Relaxed point defects in Zr6AlN4 (P63/mmc)

Each is one defect in a periodic cell, named by the atoms that it adds and removes. Nearby atoms may have rearranged, and its site needn't be the most stable one. Unless it was free, the lattice is the bulk crystal's, which may come from another functional.

One N vacancy (Al14N55Zr84), relaxed in r2SCAN:
153
Lattice="-8.1166 -2.8117 0 6.4933 -5.6233 0 0 0 35.5484" pbc="T T T"
Zr 1.608 -6.571 1.324
Zr -1.619 -6.519 1.279
Zr -6.459 -3.773 1.279
Zr 3.263 -3.756 1.324
Zr -3.247 -3.749 1.298
Zr -0.002 -3.731 1.324
Zr -1.661 -0.955 1.279
N -3.243 -5.619 2.643
N 0.002 -5.611 2.648
N 3.235 -5.628 2.648
N -4.868 -2.817 2.643
N -1.629 -2.81 2.643
N 1.633 -2.82 2.648
Zr 0.042 -7.476 4.006
Zr -4.876 -4.675 3.952
Zr -1.63 -4.697 3.952
Zr 1.623 -4.686 3.951
Zr 4.83 -4.661 4.006
Zr -3.234 -1.875 3.952
Zr -0.002 -1.922 4.006
N 1.617 -6.567 5.271
N -1.624 -6.549 5.275
N -6.483 -3.754 5.275
N 3.255 -3.751 5.271
N -3.247 -3.749 5.269
N -0.002 -3.74 5.271
N -1.633 -0.944 5.275
Zr 0 0 6.547
Zr -3.244 -5.626 6.569
Zr -0.007 -5.624 6.568
Zr 3.25 -5.629 6.568
Zr -4.873 -2.812 6.569
Zr -1.622 -2.808 6.569
Zr 1.627 -2.805 6.568
Al -0.008 -7.499 8.882
Al -4.865 -4.686 8.886
Al -1.626 -4.682 8.886
Al 1.623 -4.686 8.884
Al 4.875 -4.692 8.882
Al -3.249 -1.879 8.886
Al 0.003 -1.867 8.882
Zr -3.247 -5.624 11.194
Zr 0 -5.624 11.193
Zr 3.247 -5.623 11.193
Zr -4.87 -2.811 11.194
Zr -1.623 -2.812 11.194
Zr 1.623 -2.811 11.193
Zr 0 0 11.197
N -1.623 -6.56 12.506
N 1.624 -6.56 12.505
N -6.493 -3.749 12.506
N -3.247 -3.749 12.505
N 0 -3.749 12.505
N 3.246 -3.749 12.505
N -1.624 -0.937 12.506
Zr 0 -7.497 13.803
Zr -4.87 -4.686 13.803
Zr -1.623 -4.687 13.803
Zr 1.623 -4.686 13.802
Zr 4.87 -4.686 13.803
Zr -3.246 -1.874 13.803
Zr 0 -1.875 13.803
N -3.247 -5.623 15.116
N 0 -5.624 15.116
N 3.247 -5.623 15.116
N -4.87 -2.812 15.116
N -1.623 -2.812 15.116
N 1.623 -2.812 15.116
N 0 0 15.116
Zr -1.623 -6.561 16.474
Zr 1.623 -6.561 16.473
Zr -6.493 -3.749 16.474
Zr -3.247 -3.749 16.473
Zr 0 -3.749 16.473
Zr 3.247 -3.749 16.473
Zr -1.623 -0.937 16.474
Zr 0 -7.498 19.073
Zr -4.87 -4.686 19.072
Zr -1.623 -4.686 19.072
Zr 1.623 -4.686 19.072
Zr 4.87 -4.686 19.073
Zr -3.247 -1.875 19.072
Zr 0 -1.874 19.073
N -3.247 -5.623 20.428
N 0 -5.623 20.428
N 3.247 -5.623 20.428
N -4.87 -2.812 20.428
N -1.623 -2.812 20.428
N 1.623 -2.812 20.428
N 0 0 20.428
Zr -1.623 -6.561 21.744
Zr 1.623 -6.56 21.743
Zr -6.493 -3.749 21.744
Zr -3.247 -3.749 21.743
Zr 0 -3.749 21.743
Zr 3.246 -3.749 21.743
Zr -1.623 -0.937 21.744
N 0 -7.498 23.041
N -4.87 -4.686 23.041
N -1.623 -4.686 23.041
N 1.623 -4.686 23.041
N 4.87 -4.686 23.041
N -3.247 -1.874 23.041
N 0 -1.874 23.041
Zr -3.247 -5.623 24.35
Zr 0 -5.623 24.35
Zr 3.247 -5.623 24.35
Zr -4.87 -2.811 24.35
Zr -1.623 -2.812 24.35
Zr 1.623 -2.812 24.35
Zr 0 0 24.351
Al -1.623 -6.56 26.661
Al 1.624 -6.561 26.661
Al -6.493 -3.749 26.661
Al -3.247 -3.749 26.662
Al -0.001 -3.749 26.661
Al 3.247 -3.748 26.661
Al -1.624 -0.938 26.661
Zr -3.247 -5.624 28.972
Zr -0.001 -5.624 28.972
Zr 3.248 -5.623 28.972
Zr -4.871 -2.811 28.972
Zr -1.622 -2.811 28.972
Zr 1.623 -2.811 28.972
Zr 0 0 28.969
N 0.001 -7.497 30.285
N -4.869 -4.686 30.284
N -1.624 -4.685 30.284
N 1.623 -4.686 30.284
N 4.869 -4.686 30.285
N -3.247 -1.875 30.284
N 0 -1.876 30.285
Zr -1.623 -6.561 31.576
Zr 1.626 -6.558 31.584
Zr 0.001 -3.752 31.584
Zr -6.493 -3.749 31.576
Zr -3.247 -3.749 31.585
Zr 3.244 -3.748 31.584
Zr -1.623 -0.937 31.576
N -3.247 -5.621 32.891
N 0 -5.623 32.891
N 3.247 -5.624 32.891
N -4.867 -2.812 32.891
N -1.625 -2.814 32.891
N 1.624 -2.811 32.891
N 0 0 32.896
Zr 0.003 -7.5 34.245
Zr 4.871 -4.683 34.245
Zr -0.003 -1.875 34.245
Zr -4.87 -4.689 34.262
Zr -1.621 -4.684 34.262
Zr 1.623 -4.686 34.266
Zr -3.25 -1.873 34.262
